Relaxed crystal structures

LuHS2 (P21/m), relaxed in r2SCAN:
{"group": "P2_1/m", "cell": {"a": 7.089, "b": 4.07, "c": 5.298, "beta": 109.22}, "sites": [["Lu", "2e", 0.1819, 0.25, 0.3307], ["S", "2e", 0.0755, 0.25, 0.7795], ["S", "2e", 0.5616, 0.25, 0.7391], ["H", "2e", 0.5798, 0.25, -0.0007]]}

LuAuS2 (R-3m), relaxed in r2SCAN:
{"group": "R-3m", "cell": {"a": 3.968, "c": 22.053}, "sites": [["Au", "3a", 0, 0, 0], ["Lu", "3b", 0, 0, 0.5], ["S", "6c", 0, 0, 0.1037]]}
